Relaxed structures from a DFT study of these cases:
- a regular Si-Si bond with added H near the interface of SiO2 on Si(001) (model 2)
- a regular Si-Si bond near the interface of SiO2 on Si(001) (model 2)

They can include metastable forms and reference structures, such as a clean host or a free molecule. Learned potentials proposed many of the starting structures, and made any amorphous part.

A periodic cell (H7O84Si167, net moment 1 μB), relaxed in r2SCAN:
258
Lattice="12.1738 0 0 0 12.1738 0 0.0833 -0.0539 29.9199" pbc="T T T"
H 12.128 8.176 0.058
Si 9.075 6.948 0.212
Si 7.034 10.745 0.538
Si 4.115 5.244 0.67
O 7.857 7.931 0.664
Si 0.944 0.403 0.812
O 8.609 5.573 0.929
H 3.535 1.23 1.113
Si 10.068 3.005 1.089
O 3.866 6.794 1.061
Si 11.171 7.752 1.095
O 2.052 11.417 1.144
Si 4.92 1.757 1.218
Si 0.031 4.094 1.22
Si 10.917 11.64 1.255
Si 7.32 8.84 1.94
O 2.99 9.095 1.889
Si 6.152 0.05 2.212
Si 8.739 4.586 2.231
Si 1.141 2.33 2.296
Si 4.743 3.754 2.373
Si 3.544 7.645 2.418
Si 9.927 1.146 2.479
Si 12.06 6.063 2.465
Si 10.999 9.653 2.466
Si 2.518 10.56 2.457
Si 6.744 4.27 3.537
Si 5.593 7.998 3.508
Si 7.934 0.659 3.635
Si 9.036 9.187 3.62
Si 4.358 11.493 3.617
Si 2.962 3 3.682
Si 1.8 6.67 3.708
Si 10.277 5.453 3.822
Si 0.641 10.219 3.83
Si 11.653 1.806 3.873
Si 6.134 6.124 4.899
Si 3.682 1.159 4.98
Si 7.313 2.475 4.993
Si 9.641 7.346 5.043
Si 4.942 9.71 5.019
Si 8.494 10.992 5.017
Si 2.395 4.832 5.055
Si 0.052 12.102 5.131
Si 10.976 3.649 5.157
Si 1.224 8.424 5.17
Si 4.295 5.476 6.311
Si 1.898 0.557 6.422
Si 5.492 1.827 6.355
Si 9.118 3.028 6.429
Si 7.861 6.701 6.407
Si 11.501 7.883 6.433
Si 3.105 9.087 6.405
Si 6.709 10.358 6.407
Si 10.336 11.538 6.404
Si 0.618 4.263 6.489
Si 6.103 0.009 7.744
Si 4.885 3.658 7.721
Si 9.743 1.189 7.77
Si 1.248 2.389 7.777
Si 8.508 4.869 7.765
Si 12.142 6.084 7.817
Si 3.683 7.267 7.751
Si 7.284 8.53 7.772
Si 10.932 9.725 7.779
Si 2.485 10.91 7.776
Si 7.929 0.578 9.124
Si 11.585 1.772 9.134
Si 3.065 3.037 9.115
Si 6.697 4.243 9.126
Si 1.829 6.713 9.121
Si 5.472 7.912 9.136
Si 9.111 9.118 9.135
Si 0.612 10.333 9.11
Si 4.298 11.56 9.118
Si 10.322 5.459 9.161
Si 3.667 1.194 10.477
Si 7.299 2.388 10.473
Si 10.947 3.6 10.476
Si 2.431 4.872 10.458
Si 6.114 6.093 10.476
Si 9.727 7.313 10.5
Si 1.21 8.538 10.498
Si 4.883 9.752 10.498
Si 8.534 10.941 10.51
Si 12.19 12.121 10.526
Si 5.484 1.766 11.848
Si 9.124 2.964 11.832
Si 0.593 4.265 11.812
Si 4.278 5.472 11.793
Si 3.027 9.2 11.838
Si 1.863 0.575 11.869
Si 7.92 6.719 11.869
Si 11.54 7.941 11.866
Si 6.712 10.348 11.868
Si 10.365 11.49 11.907
Si 1.245 2.444 13.143
Si 4.888 3.627 13.136
Si 8.508 4.822 13.125
Si 3.667 7.339 13.079
Si 9.722 1.142 13.23
Si 12.096 6.085 13.163
Si 7.368 8.577 13.257
Si 2.446 10.96 13.336
Si 6.046 12.12 13.27
Si 10.972 9.696 13.368
Si 1.82 6.74 14.354
Si 11.604 1.817 14.475
Si 3.086 3.029 14.491
Si 6.703 4.224 14.49
Si 10.261 5.449 14.541
Si 5.463 7.957 14.458
Si 7.881 0.515 14.609
Si 9.151 9.122 14.799
Si 0.622 10.379 14.755
Si 4.281 11.497 14.756
Si 2.52 4.969 15.672
Si 6.16 6.139 15.723
Si 10.973 3.618 15.823
Si 7.396 2.441 15.856
Si 9.195 7.015 15.943
Si 1.375 8.434 15.918
Si 12.162 0.161 16.032
Si 3.674 1.282 15.962
Si 4.931 9.57 16.111
Si 8.512 10.994 16.177
O 7.616 6.63 16.36
Si 0.623 4.513 16.972
Si 4.163 6.006 17.028
Si 11.767 7.389 17.008
Si 5.569 1.98 17.203
Si 9.345 2.608 17.2
Si 10.114 0.287 17.264
H 9.746 6.841 17.32
Si 3.321 8.247 17.293
Si 1.805 0.931 17.352
O 0.064 5.943 17.614
Si 6.798 9.956 17.55
O 5.312 3.321 18.088
O 6.029 0.839 18.256
O 11.349 8.271 18.3
H 2.171 11.981 18.25
Si 1.468 3.018 18.527
O 9.129 3.37 18.662
Si 4.275 4.396 18.711
O 3.05 8.549 18.89
Si 6.039 11.597 19.023
O 2.897 3.608 19.073
O 9.872 10.192 19.227
Si 7.356 8.375 19.337
O 8.913 7.827 19.378
Si 10.486 11.675 19.426
O 6.33 7.105 19.487
Si 10.302 8.665 19.452
O 4.545 11.355 19.62
O 0.472 2.924 19.804
O 12.063 11.682 19.863
O 4.908 4.946 20.093
Si 8.906 3.21 20.262
O 7.076 11.697 20.27
O 7.884 1.99 20.527
Si 2.994 8.332 20.497
Si 5.438 6.369 20.643
H 7.159 9.182 20.562
O 9.656 0.104 20.684
O 2.341 0.032 20.796
O 11.092 8.608 20.845
O 1.517 7.845 20.936
Si 8.118 0.477 21.046
O 10.317 2.885 20.976
O 8.261 4.508 20.991
O 4.15 7.297 20.982
Si 3.667 11.275 20.971
Si 11.901 2.74 21.217
O 3.244 9.743 21.226
Si 0.765 12.097 21.175
Si 0.08 7.865 21.68
O 0.174 1.296 21.783
O 11.747 6.338 21.786
O 6.342 6.006 21.944
O 4.57 11.737 22.22
O 0.143 3.826 22.32
Si 7.36 4.793 22.321
O 0.675 10.96 22.291
H 7.924 0.349 22.492
O 6.596 3.423 22.76
Si 12.032 5.272 22.954
O 0.123 8.604 23.132
Si 12.238 10.174 23.543
O 8.265 5.222 23.599
O 1.174 5.782 23.72
Si 4.609 0.011 23.767
O 4.977 1.577 23.766
O 10.727 10.717 23.78
O 10.834 5.304 24.02
Si 6.131 2.64 24.103
O 3.15 11.902 24.412
Si 9.449 4.783 24.621
O 5.722 11.392 24.616
O 9.576 3.167 24.723
O 7.354 1.845 24.824
O 8.22 10.637 24.762
O 0.983 10.447 24.857
O 3.257 5.205 25.018
O 5.626 6.348 24.96
O 6.338 8.875 24.951
Si 9.744 11.083 25.014
O 5.514 3.737 25.106
O 9.691 0.527 25.216
Si 1.673 5.395 25.192
Si 6.741 10.389 25.342
Si 8.86 1.905 25.433
Si 4.763 5.093 25.508
Si 2.397 10.956 25.478
O 0.993 3.969 25.608
Si 6.067 7.598 25.884
O 3.334 9.697 25.872
O 9.226 5.444 26.085
O 1.3 6.613 26.198
O 10.319 10.169 26.217
O 2.927 2.439 26.57
O 7.403 7.242 26.721
O 0.464 1.549 26.815
Si 1.392 2.902 26.77
O 4.879 7.906 26.936
O 2.149 11.734 26.87
O 8.793 2.221 27.014
O 6.685 10.541 26.973
O 4.744 5.164 27.125
H 3.64 2.657 27.18
Si 8.296 6.019 27.279
Si 3.748 8.994 27.281
O 12.032 8.497 27.493
Si 1.108 7.427 27.588
Si 11.136 9.866 27.567
Si 0.912 0.221 27.665
O 7.32 4.811 27.768
O 12.008 11.205 27.85
O 2.441 8.295 27.927
O 5.441 2.919 28.083
O 1.149 3.689 28.145
Si 5.784 4.51 28.16
O 5.516 0.295 28.261
O 4.428 10.058 28.311
Si 5.845 10.868 28.351
O 9.29 0.144 28.492
Si 8.89 1.714 28.53
O 9.169 6.589 28.525
O 0.935 6.277 28.734
O 10.01 9.777 28.756
Si 5.875 1.674 29.041
O 1.288 0.73 29.161
O 7.47 1.82 29.29
Si 1.321 4.784 29.299
O 9.891 2.64 29.397
O 5.504 5.125 29.619
Si 9.4 11.085 29.58
O 2.893 4.713 29.75

A periodic cell (H7O84Si167, charge +1), relaxed in r2SCAN:
258
Lattice="12.1738 0 0 0 12.1738 0 0.0833 -0.0539 29.9199" pbc="T T T"
H 12.127 8.18 0.058
Si 9.071 6.953 0.209
Si 7.031 10.749 0.535
Si 4.108 5.245 0.665
O 7.853 7.937 0.661
Si 0.935 0.409 0.816
O 8.603 5.579 0.929
H 3.526 1.231 1.118
Si 10.063 3.009 1.086
O 3.856 6.795 1.056
Si 11.166 7.757 1.09
O 2.043 11.422 1.142
Si 4.911 1.759 1.215
Si 0.026 4.097 1.216
Si 10.91 11.644 1.256
Si 7.314 8.844 1.935
O 2.982 9.097 1.886
Si 6.146 0.052 2.208
Si 8.732 4.59 2.226
Si 1.132 2.334 2.296
Si 4.735 3.756 2.369
Si 3.537 7.647 2.411
Si 9.918 1.151 2.478
Si 12.052 6.067 2.461
Si 10.992 9.655 2.462
Si 2.511 10.562 2.451
Si 6.737 4.271 3.53
Si 5.585 7.998 3.501
Si 7.926 0.661 3.631
Si 9.029 9.188 3.616
Si 4.352 11.495 3.61
Si 2.955 3.002 3.677
Si 1.792 6.672 3.701
Si 10.27 5.456 3.817
Si 0.633 10.221 3.825
Si 11.644 1.811 3.871
Si 6.126 6.124 4.892
Si 3.674 1.16 4.971
Si 7.304 2.476 4.986
Si 2.388 4.835 5.047
Si 9.633 7.348 5.039
Si 4.934 9.71 5.01
Si 8.486 10.993 5.012
Si 0.044 12.104 5.123
Si 10.968 3.653 5.153
Si 1.217 8.426 5.163
Si 5.482 1.827 6.346
Si 4.287 5.476 6.303
Si 1.889 0.56 6.411
Si 9.108 3.031 6.421
Si 7.852 6.702 6.4
Si 11.495 7.885 6.426
Si 3.098 9.089 6.397
Si 6.699 10.357 6.399
Si 10.33 11.539 6.396
Si 0.612 4.267 6.481
Si 6.09 0.008 7.733
Si 4.876 3.655 7.712
Si 3.674 7.267 7.74
Si 9.735 1.19 7.757
Si 1.244 2.394 7.765
Si 8.496 4.87 7.759
Si 12.136 6.086 7.81
Si 7.274 8.529 7.764
Si 10.929 9.727 7.772
Si 2.475 10.914 7.764
Si 7.917 0.578 9.105
Si 11.58 1.776 9.115
Si 3.059 3.033 9.111
Si 6.684 4.243 9.119
Si 10.314 5.456 9.149
Si 1.825 6.711 9.113
Si 5.459 7.913 9.127
Si 9.103 9.12 9.12
Si 0.611 10.333 9.103
Si 4.282 11.567 9.11
Si 2.431 4.871 10.45
Si 3.658 1.195 10.483
Si 7.284 2.381 10.459
Si 10.94 3.596 10.462
Si 6.092 6.092 10.468
Si 9.719 7.313 10.481
Si 1.213 8.536 10.492
Si 4.858 9.753 10.481
Si 8.524 10.944 10.491
Si 12.192 12.13 10.507
Si 9.114 2.947 11.808
Si 0.595 4.245 11.791
Si 4.266 5.471 11.804
Si 7.907 6.72 11.842
Si 11.535 7.938 11.843
Si 6.683 10.37 11.83
Si 1.852 0.566 11.875
Si 5.478 1.773 11.85
Si 3.025 9.189 11.851
Si 10.361 11.511 11.873
Si 1.242 2.439 13.147
Si 8.482 4.808 13.083
Si 12.111 6.076 13.126
Si 3.667 7.332 13.109
Si 9.714 1.139 13.225
Si 4.888 3.633 13.15
Si 7.319 8.591 13.199
Si 10.977 9.718 13.315
Si 2.433 10.945 13.348
Si 6.032 12.121 13.263
Si 1.805 6.707 14.368
Si 11.598 1.812 14.475
Si 3.088 3.011 14.497
Si 6.714 4.233 14.504
Si 10.271 5.382 14.457
Si 5.477 7.954 14.488
Si 7.867 0.52 14.6
Si 9.095 9.234 14.677
Si 0.585 10.379 14.762
Si 4.272 11.494 14.756
Si 9.185 7.091 15.644
Si 2.55 4.955 15.682
Si 10.97 3.61 15.837
Si 6.237 6.155 15.762
Si 7.397 2.441 15.855
Si 1.307 8.403 15.921
Si 12.149 0.16 16.045
Si 3.674 1.268 15.976
Si 4.904 9.569 16.12
Si 8.479 11.009 16.184
O 7.769 6.642 16.355
H 10.338 7.256 16.787
Si 0.665 4.433 16.975
Si 4.198 6.001 17.048
Si 5.578 1.969 17.208
Si 9.335 2.602 17.213
Si 10.102 0.282 17.278
Si 11.921 7.352 17.307
Si 3.291 8.227 17.313
Si 1.818 0.868 17.371
Si 6.778 9.941 17.566
O 0.115 5.844 17.699
O 5.329 3.311 18.097
O 6.06 0.823 18.245
H 2.181 11.884 18.226
Si 1.493 2.945 18.547
O 11.518 8.151 18.62
O 9.11 3.369 18.666
Si 4.286 4.376 18.726
O 2.991 8.526 18.9
Si 6.033 11.593 19.037
O 2.912 3.578 19.071
O 9.945 10.148 19.174
O 8.947 7.799 19.326
Si 7.384 8.359 19.34
Si 10.497 11.653 19.433
O 6.325 7.12 19.506
Si 10.313 8.645 19.581
O 4.533 11.379 19.617
O 0.483 2.894 19.809
O 12.069 11.683 19.872
O 4.913 4.943 20.098
Si 8.9 3.195 20.271
O 7.067 11.676 20.282
O 7.894 1.96 20.527
Si 2.959 8.334 20.519
H 7.254 9.171 20.569
O 9.644 0.039 20.69
Si 5.424 6.371 20.657
O 2.334 0.031 20.806
O 10.32 2.859 20.959
O 8.256 4.493 20.995
O 4.112 7.279 20.973
O 1.463 7.912 20.966
O 10.982 8.654 21.034
Si 3.667 11.284 20.981
Si 8.116 0.45 21.061
Si 11.901 2.727 21.224
O 3.267 9.744 21.22
Si 0.763 12.088 21.198
O 0.169 1.286 21.803
O 11.742 6.358 21.807
Si 12.224 7.896 21.767
O 6.34 6.01 21.946
O 4.572 11.744 22.225
O 0.135 3.835 22.302
Si 7.356 4.792 22.329
O 0.673 10.938 22.299
H 7.925 0.331 22.506
O 6.589 3.425 22.76
Si 12.03 5.272 22.961
O 0.143 8.609 23.223
O 8.267 5.227 23.598
Si 0.065 10.193 23.586
O 1.177 5.778 23.716
Si 4.61 0.019 23.776
O 4.972 1.585 23.764
O 10.727 10.739 23.79
O 10.833 5.298 24.024
Si 6.126 2.645 24.109
O 3.152 11.914 24.42
Si 9.446 4.784 24.628
O 5.725 11.4 24.617
O 9.568 3.17 24.726
O 7.35 1.845 24.821
O 8.219 10.64 24.765
O 6.334 8.88 24.947
O 0.977 10.498 24.89
O 3.256 5.205 25.018
O 5.622 6.353 24.958
Si 9.74 11.091 25.027
O 5.517 3.744 25.11
O 9.684 0.534 25.229
Si 1.673 5.395 25.194
Si 6.74 10.391 25.345
Si 8.851 1.91 25.441
Si 4.761 5.098 25.512
Si 2.405 10.98 25.502
O 0.987 3.97 25.601
Si 6.064 7.603 25.882
O 3.331 9.709 25.881
O 9.223 5.449 26.087
O 1.297 6.614 26.197
O 10.319 10.174 26.223
O 2.926 2.458 26.559
O 7.4 7.247 26.718
O 0.464 1.55 26.812
Si 1.388 2.906 26.765
O 4.875 7.911 26.933
O 2.17 11.756 26.896
O 8.776 2.229 27.02
O 6.681 10.541 26.975
O 4.743 5.17 27.128
H 3.633 2.649 27.185
Si 8.293 6.025 27.28
Si 3.745 8.997 27.286
O 12.031 8.498 27.493
Si 1.106 7.428 27.587
Si 11.14 9.869 27.571
Si 0.913 0.229 27.673
O 7.319 4.818 27.771
O 2.439 8.295 27.927
O 12.019 11.204 27.851
O 5.444 2.921 28.082
O 1.142 3.692 28.14
Si 5.784 4.514 28.161
O 5.512 0.297 28.26
O 4.427 10.056 28.319
Si 5.84 10.87 28.352
O 9.289 0.148 28.49
Si 8.882 1.716 28.533
O 9.167 6.596 28.523
O 0.932 6.279 28.735
O 10.014 9.782 28.76
Si 5.872 1.675 29.04
O 1.274 0.748 29.169
O 7.465 1.815 29.3
Si 1.317 4.785 29.294
O 9.886 2.643 29.397
O 5.502 5.125 29.622
Si 9.398 11.089 29.578
O 2.889 4.71 29.747

A periodic cell (H7O84Si167, charge +1), relaxed in r2SCAN:
258
Lattice="12.1738 0 0 0 12.1738 0 0.0833 -0.0539 29.9199" pbc="T T T"
H 12.116 8.184 0.053
Si 9.057 6.951 0.202
Si 7.026 10.753 0.546
Si 4.101 5.251 0.658
O 7.843 7.939 0.655
Si 0.926 0.418 0.819
O 8.59 5.58 0.925
H 3.518 1.233 1.113
Si 10.054 3.014 1.09
O 3.859 6.802 1.051
Si 11.154 7.758 1.085
O 2.035 11.428 1.136
Si 4.903 1.762 1.212
Si 0.018 4.099 1.213
Si 10.902 11.651 1.259
Si 7.309 8.843 1.936
O 2.977 9.103 1.88
Si 6.138 0.059 2.212
Si 8.724 4.594 2.227
Si 1.124 2.34 2.3
Si 4.729 3.762 2.362
Si 3.532 7.652 2.406
Si 2.503 10.568 2.447
Si 9.91 1.156 2.482
Si 12.045 6.07 2.457
Si 10.983 9.657 2.46
Si 6.728 4.273 3.53
Si 5.578 8.002 3.502
Si 7.919 0.665 3.635
Si 9.023 9.188 3.617
Si 4.343 11.499 3.611
Si 2.95 3.009 3.676
Si 1.787 6.678 3.697
Si 10.264 5.46 3.816
Si 0.626 10.225 3.822
Si 11.636 1.816 3.875
Si 6.117 6.126 4.892
Si 3.666 1.165 4.973
Si 7.296 2.48 4.989
Si 2.38 4.84 5.047
Si 9.628 7.35 5.04
Si 4.928 9.715 5.011
Si 8.481 10.994 5.014
Si 0.038 12.107 5.125
Si 10.958 3.658 5.157
Si 1.212 8.43 5.162
Si 5.475 1.829 6.349
Si 4.279 5.479 6.305
Si 1.883 0.564 6.415
Si 9.098 3.036 6.426
Si 7.844 6.702 6.399
Si 11.491 7.886 6.427
Si 3.092 9.093 6.398
Si 6.693 10.36 6.402
Si 10.324 11.54 6.4
Si 0.606 4.271 6.482
Si 6.084 0.011 7.738
Si 4.867 3.658 7.716
Si 3.668 7.271 7.742
Si 9.727 1.193 7.759
Si 1.237 2.398 7.769
Si 8.483 4.874 7.766
Si 12.129 6.088 7.814
Si 7.265 8.528 7.764
Si 10.925 9.726 7.776
Si 2.472 10.918 7.77
Si 7.911 0.583 9.11
Si 11.571 1.778 9.118
Si 3.053 3.034 9.116
Si 6.669 4.25 9.128
Si 1.82 6.713 9.117
Si 5.452 7.914 9.13
Si 9.095 9.115 9.118
Si 0.609 10.329 9.108
Si 4.28 11.567 9.119
Si 10.305 5.459 9.151
Si 3.655 1.197 10.49
Si 7.278 2.39 10.465
Si 10.931 3.6 10.466
Si 2.428 4.874 10.455
Si 6.075 6.099 10.484
Si 9.709 7.312 10.487
Si 1.211 8.532 10.502
Si 4.855 9.751 10.49
Si 8.512 10.938 10.484
Si 12.181 12.129 10.505
Si 9.106 2.961 11.819
Si 0.591 4.25 11.789
Si 4.247 5.482 11.829
Si 11.528 7.934 11.847
Si 6.682 10.363 11.838
Si 1.844 0.557 11.871
Si 5.474 1.786 11.861
Si 7.895 6.725 11.852
Si 3.027 9.18 11.866
Si 10.348 11.495 11.862
Si 1.243 2.437 13.129
Si 8.481 4.825 13.103
Si 12.11 6.073 13.132
Si 9.697 1.123 13.201
Si 4.895 3.65 13.17
Si 3.652 7.337 13.161
Si 7.326 8.592 13.216
Si 10.963 9.711 13.317
Si 2.413 10.933 13.349
Si 6.02 12.121 13.258
Si 11.592 1.78 14.425
Si 1.761 6.741 14.418
Si 3.079 3.023 14.491
Si 6.723 4.257 14.538
Si 10.268 5.417 14.473
Si 5.495 7.949 14.513
Si 7.856 0.512 14.593
Si 9.111 9.168 14.696
Si 4.25 11.5 14.741
Si 0.574 10.337 14.768
Si 2.542 4.965 15.68
Si 10.958 3.569 15.763
Si 6.317 6.19 15.822
Si 7.392 2.431 15.857
Si 9.341 7.111 15.85
Si 12.146 0.138 15.996
Si 3.663 1.274 15.965
Si 1.132 8.37 16.041
Si 4.825 9.567 16.102
Si 8.47 10.975 16.152
O 7.839 6.646 16.45
Si 0.628 4.399 16.911
Si 4.197 6.025 17.039
Si 11.435 7.189 17.072
Si 10.095 0.27 17.211
Si 5.561 1.984 17.205
Si 9.348 2.584 17.185
Si 1.797 0.862 17.342
Si 3.207 8.219 17.319
Si 6.699 9.977 17.525
O 12.125 5.786 17.565
O 5.32 3.351 18.056
H 2.174 11.893 18.214
O 6.008 0.878 18.304
Si 1.465 2.94 18.504
O 9.166 3.338 18.658
Si 4.252 4.385 18.695
O 11.118 7.523 18.824
O 3.009 8.531 18.927
O 10.444 10 18.858
O 2.889 3.562 19.02
Si 5.991 11.61 19.015
H 11.471 6.762 19.322
Si 10.63 11.583 19.288
Si 7.098 8.48 19.406
O 6.264 7.071 19.477
O 4.509 11.358 19.625
O 8.703 8.174 19.698
Si 10.215 8.674 19.702
O 0.482 2.899 19.793
O 12.148 11.79 19.842
O 4.844 4.912 20.103
Si 8.936 3.114 20.252
O 7.037 11.615 20.256
O 8.004 1.821 20.473
Si 2.969 8.337 20.537
O 9.636 11.882 20.539
Si 5.383 6.329 20.65
H 6.615 9.231 20.583
O 2.377 0.047 20.869
Si 8.185 0.299 20.987
O 10.342 2.784 20.97
O 8.261 4.4 20.973
O 4.092 7.258 21.008
O 1.449 7.935 20.964
Si 3.69 11.272 21.012
O 11.014 8.742 21.074
Si 11.928 2.732 21.217
Si 0.799 12.125 21.21
O 3.265 9.737 21.259
O 0.228 1.322 21.842
O 11.718 6.421 21.788
Si 0.07 7.954 21.814
O 6.341 5.957 21.905
O 4.621 11.707 22.246
O 0.128 3.896 22.25
Si 7.349 4.734 22.292
O 0.638 10.946 22.277
H 8.071 0.19 22.442
O 6.581 3.37 22.719
Si 12.004 5.31 22.94
O 0.162 8.644 23.269
O 8.242 5.187 23.567
Si 12.23 10.242 23.598
O 1.139 5.823 23.708
Si 4.62 0.01 23.79
O 4.96 1.578 23.768
O 10.709 10.758 23.787
O 10.794 5.318 23.983
Si 6.117 2.638 24.093
O 3.152 11.911 24.411
Si 9.422 4.782 24.61
O 9.574 3.172 24.726
O 5.723 11.417 24.666
O 7.346 1.857 24.818
O 8.212 10.639 24.775
O 5.599 6.366 24.943
O 6.317 8.889 24.949
O 0.959 10.565 24.898
O 3.236 5.222 24.978
Si 9.728 11.1 25.035
O 5.508 3.764 25.062
O 9.673 0.541 25.235
Si 1.655 5.419 25.178
Si 8.844 1.919 25.443
Si 6.737 10.391 25.368
Si 4.74 5.105 25.484
Si 2.4 11.008 25.514
O 0.962 3.995 25.58
Si 6.041 7.608 25.877
O 3.298 9.719 25.893
O 9.195 5.461 26.061
O 1.296 6.631 26.192
O 10.32 10.18 26.219
O 2.918 2.512 26.499
Si 1.376 2.929 26.742
O 7.377 7.25 26.713
O 0.457 1.569 26.805
O 4.849 7.912 26.925
O 2.179 11.796 26.902
O 8.77 2.241 27.02
O 6.69 10.524 26.998
O 4.717 5.16 27.099
H 3.611 2.608 27.162
Si 8.269 6.025 27.267
Si 3.729 9.003 27.293
O 12.025 8.509 27.489
Si 1.096 7.436 27.59
Si 11.138 9.882 27.572
Si 0.906 0.252 27.673
O 7.293 4.812 27.741
O 12.021 11.218 27.838
O 2.428 8.3 27.941
O 5.422 2.914 28.067
O 1.144 3.707 28.122
Si 5.758 4.508 28.138
O 5.512 0.294 28.257
O 4.421 10.058 28.321
Si 5.839 10.867 28.367
O 9.277 0.157 28.489
Si 8.872 1.726 28.535
O 9.143 6.587 28.514
O 0.912 6.282 28.727
O 10.012 9.796 28.758
Si 5.86 1.677 29.035
O 1.259 0.767 29.171
O 7.453 1.831 29.294
Si 1.305 4.789 29.289
O 9.877 2.651 29.399
O 5.481 5.127 29.596
Si 9.391 11.1 29.581
O 2.874 4.722 29.747
